Relaxed surfaces of Na2CuTaSe4 (Fddd)

Miller indices refer to the conventional cell with roughly a = 5.7 Å, b = 12.6 Å, c = 22.8 Å. A slab's termination, or an adsorbate's site, needn't be the most stable one. Unless it was free, the lattice is the bulk crystal's, which may come from another functional.

A (001) slab (2 Cu, 4 Na, 8 Se and 2 Ta atoms), relaxed in r2SCAN with the first 6 atoms held:
16
Lattice="5.6615 0 0 2.8307 6.4992 0 0 0 23.6396" pbc="T T F"
Se 2.163 3.457 10.283
Se 4.914 6.292 10.283
Na 4.954 1.625 10.381
Na 3.538 4.874 13.259
Se 3.578 0.208 13.356
Se 6.329 3.042 13.356
Se 4.942 3.462 7.537
Se 7.797 6.287 7.537
Na 2.123 1.625 7.858
Ta 3.538 4.874 8.884
Cu 6.369 4.874 8.919
Cu 2.123 1.625 14.721
Ta 4.954 1.625 14.755
Na 6.369 4.874 15.782
Se 0.696 0.212 16.102
Se 3.551 3.037 16.102

A (011) slab (4 Cu, 8 Na, 16 Se and 4 Ta atoms), relaxed in r2SCAN with the first 12 atoms held:
32
Lattice="5.6615 0 0 0 13.3119 0 0 0 24.813" pbc="T T F"
Se 0.668 3.937 10.139
Se 2.163 10.593 10.139
Se 3.578 1.549 11.475
Se 4.914 8.205 11.475
Na 3.538 4.917 11.691
Na 4.954 11.573 11.691
Na 0.708 2.359 13.122
Na 2.123 9.015 13.122
Se 0.748 5.726 13.338
Se 2.083 12.382 13.338
Se 3.498 3.339 14.674
Se 4.994 9.995 14.674
Se 3.483 2.662 7.687
Se 5.009 9.318 7.687
Na 5.097 5.824 8.181
Na 3.395 12.48 8.181
Se 0.573 0.16 8.98
Se 2.258 6.816 8.98
Ta 4.9 2.092 9.528
Ta 3.592 8.748 9.528
Cu 2.089 2.024 9.56
Cu 0.742 8.68 9.56
Ta 2.07 5.184 15.285
Cu 4.919 5.252 15.253
Ta 0.761 11.84 15.285
Cu 3.573 11.907 15.253
Se 5.089 0.459 15.833
Se 3.403 7.115 15.833
Na 2.266 1.451 16.632
Na 0.565 8.107 16.632
Se 0.652 4.614 17.126
Se 2.178 11.27 17.126

A (012) slab (6 Cu, 12 Na, 24 Se and 6 Ta atoms), relaxed in r2SCAN with the first 20 atoms held:
48
Lattice="5.6615 0 0 2.8307 17.4334 0 0 0 29.656" pbc="T T F"
Se 3.578 9.769 11.781
Na 2.123 2.174 12.653
Na 3.538 6.514 12.672
Se 4.914 16.353 13.544
Cu 2.123 9.914 13.745
Ta 4.954 9.914 13.745
Se 6.329 11.882 13.67
Se 6.329 7.946 13.821
Se 4.914 3.475 13.947
Na 4.954 0.221 14.838
Na 3.538 13.313 14.818
Se 3.578 10.059 15.71
Se 2.163 5.588 15.835
Cu 0.708 3.62 15.911
Ta 3.538 3.62 15.911
Se 2.163 1.652 15.986
Se 6.409 14.615 16.112
Na 4.954 7.019 16.984
Na 6.369 11.36 17.003
Se 4.914 3.765 17.875
Se 6.336 4.738 7.592
Na 0.569 1.903 8.966
Se 3.541 6.929 9.408
Ta 2.124 4.972 9.467
Cu 4.951 4.913 9.557
Se 5.058 16.156 9.613
Se 3.432 2.963 9.656
Na 6.221 7.95 10.713
Na 5.175 13.186 11.18
Se 6.462 5.103 11.495
Ta 3.622 16.218 11.527
Se 5.054 0.735 11.583
Cu 6.44 16.19 11.608
Se 7.954 14.209 11.652
Cu 4.883 14.777 18.049
Se 3.369 16.758 18.004
Se 3.438 12.799 18.073
Ta 7.701 14.749 18.129
Se 2.03 8.43 18.161
Na 3.317 0.347 18.476
Na 2.271 5.584 18.943
Se 5.06 10.571 20
Se 6.265 14.811 20.043
Cu 3.541 8.621 20.099
Se 4.951 6.605 20.248
Ta 6.368 8.562 20.189
Na 2.262 11.631 20.69
Se 2.156 8.796 22.065

A (013) slab (8 Cu, 16 Na, 32 Se and 8 Ta atoms), relaxed in r2SCAN with the first 28 atoms held:
64
Lattice="5.6615 0 0 0 22.6963 0 0 0 28.6811" pbc="T T F"
Se 0.668 8.137 12.227
Se 4.994 19.485 12.227
Na 3.538 2.677 12.273
Na 2.123 14.026 12.273
Cu 2.123 6.219 12.677
Ta 4.954 6.219 12.677
Ta 0.708 17.567 12.677
Cu 3.538 17.567 12.677
Se 0.668 4.302 13.127
Na 3.538 9.761 13.082
Se 4.994 15.65 13.127
Na 2.123 21.109 13.082
Se 0.748 11.285 14.103
Se 4.914 22.633 14.103
Se 3.578 6.736 14.578
Se 2.083 18.085 14.578
Se 2.163 2.372 15.554
Na 0.708 8.261 15.599
Se 3.498 13.72 15.554
Na 4.954 19.609 15.599
Cu 0.708 0.454 16.004
Ta 3.538 0.454 16.004
Ta 2.123 11.802 16.004
Cu 4.954 11.802 16.004
Na 4.954 3.996 16.408
Na 0.708 15.344 16.408
Se 3.498 9.885 16.454
Se 2.163 21.233 16.454
Se 1.267 0.57 7.391
Se 4.394 11.918 7.391
Se 1.626 9.895 9.192
Se 4.036 21.243 9.192
Ta 2.708 0.542 9.264
Cu 5.529 0.52 9.33
Se 4.083 2.535 9.301
Cu 0.132 11.868 9.33
Ta 2.954 11.89 9.264
Se 1.578 13.883 9.301
Na 4.567 8.771 9.646
Na 1.094 20.119 9.646
Na 1.05 3.588 10.079
Na 4.611 14.937 10.079
Se 3.55 5.86 10.74
Se 2.111 17.208 10.74
Se 1.345 0.587 11.3
Se 4.317 11.935 11.3
Se 1.486 6.086 17.381
Se 4.176 17.434 17.381
Se 4.942 0.814 17.941
Se 0.719 12.162 17.941
Na 1.781 3.085 18.602
Na 3.881 14.433 18.602
Na 1.737 9.251 19.035
Na 3.925 20.599 19.035
Se 4.409 4.138 19.38
Ta 0.123 6.131 19.417
Cu 2.963 6.154 19.352
Se 1.252 15.487 19.38
Cu 2.699 17.502 19.352
Ta 5.538 17.479 19.417
Se 4.456 8.127 19.489
Se 1.205 19.475 19.489
Se 1.563 6.103 21.29
Se 4.098 17.451 21.29
